Relaxed structures from a DFT study of the aqueous cleavage of the In-O bond of [In(OH)3-OSi(OH)3]⁻ (a cluster model of a silicate of In) by HF; 3 further explicit waters

They can include metastable forms and fragments. Learned potentials proposed many of the starting structures.

The reactants' complex (1 F, 13 H, 1 In, 10 O and 1 Si atoms, charge -1, singlet), relaxed in B3LYP-D4 in a continuum of water:
26
pbc="F F F"
O 2.412 -1.186 -1.351
Si 1.898 0.232 -0.698
O 3.037 1.379 -1.024
O 1.949 0.136 0.957
O 0.444 0.649 -1.232
In -1.501 0.3 -0.609
O -3.034 0.99 -1.797
O -1.82 -0.644 1.217
O -1.414 -1.734 -1.631
F 0.618 -2.988 -0.893
O -1.437 2.366 0.407
O 0.588 2.208 2.125
O 0.469 -2.021 1.59
H 1.761 -1.938 -1.244
H 3.043 1.764 -1.912
H 1.47 -0.668 1.31
H -3.252 0.314 -2.456
H -1.935 0.028 1.907
H -0.602 -2.283 -1.336
H -2.195 -2.279 -1.447
H -2.246 2.574 0.901
H -0.692 2.374 1.079
H 1.17 2.983 2.139
H 1.136 1.476 1.745
H 0.536 -2.49 0.721
H -0.404 -1.543 1.529

The products' complex (1 F, 13 H, 1 In, 10 O and 1 Si atoms, charge -1, singlet), relaxed in B3LYP-D4 in a continuum of water:
26
pbc="F F F"
O 2.132 0.954 -3.161
Si 1.271 0.76 -1.776
O 2.163 -0.098 -0.708
O 0.989 2.287 -1.284
O -0.134 -0.025 -2.093
In -0.584 0.74 1.991
O 1.187 -0.326 1.763
O -0.25 2.541 1.023
O -2.156 -0.286 1.125
F -0.945 1.053 3.975
O -0.986 -2.028 -0.591
O 0.981 -2.935 1.161
O -2.634 1.085 -1.233
H 2.273 0.176 -3.72
H 1.823 -0.182 0.23
H 0.505 2.408 -0.408
H -1.789 0.826 -1.652
H -1.096 2.988 0.866
H -0.271 -2.441 -0.053
H -1.48 -1.466 0.062
H -0.379 -0.831 -1.547
H 1.839 -0.059 2.43
H 1.118 -1.993 1.453
H 1.81 -3.183 0.725
H -2.592 0.629 -0.36
H -2.796 -0.595 1.784

An intermediate (1 F, 13 H, 1 In, 10 O and 1 Si atoms, charge -1, singlet), relaxed in B3LYP-D4 in a continuum of water:
26
pbc="F F F"
O 0.97 0.682 -3.602
Si 1.185 0.851 -1.974
O 2.609 0.101 -1.62
O 1.287 2.48 -1.767
O -0.014 0.231 -1.088
In -0.654 0.843 0.831
O -2.648 1.335 1.126
O 0.882 0.508 2.2
O -1.302 -1.304 1.317
F -0.06 2.864 0.441
O 0.415 -2.414 -0.469
O -3.908 -0.936 0.579
O 2.529 -1.083 0.848
H 1.147 -0.19 -3.984
H 2.666 -0.319 -0.726
H 0.818 2.787 -0.948
H 1.964 -0.481 1.422
H 1.337 1.343 2.384
H -0.764 -1.902 0.736
H 1.238 -2.231 0.032
H 0.233 -1.534 -0.879
H -2.849 2.188 0.712
H -4.568 -1.121 1.263
H -3.589 -0.005 0.759
H 3.326 -1.285 1.361
H -2.249 -1.407 1.046

An intermediate (1 F, 13 H, 1 In, 10 O and 1 Si atoms, charge -1, singlet), relaxed in B3LYP-D4 in a continuum of water:
26
pbc="F F F"
O 0.748 1.26 -3.361
Si 0.934 1.168 -1.734
O 2.301 0.301 -1.578
O 0.995 2.631 -1.032
O -0.349 0.415 -1.013
In -1.335 0.722 1.123
O 0.223 -0.506 1.814
O -0.887 2.725 0.734
O -2.927 -0.266 0.214
F -2.228 1.026 2.994
O -1.495 -1.906 -1.37
O 0.14 -2.915 0.623
O 2.735 -0.302 0.985
H 0.029 1.811 -3.704
H 2.536 0.039 -0.643
H 0.298 2.778 -0.305
H 3.128 -1.177 1.119
H -0.727 3.2 1.563
H -2.177 -1.464 -0.794
H -0.928 -2.396 -0.727
H -0.669 -0.492 -1.314
H 0.175 -0.59 2.778
H 0.191 -2.036 1.093
H 1.042 -3.082 0.309
H 1.799 -0.377 1.336
H -3.551 -0.568 0.891
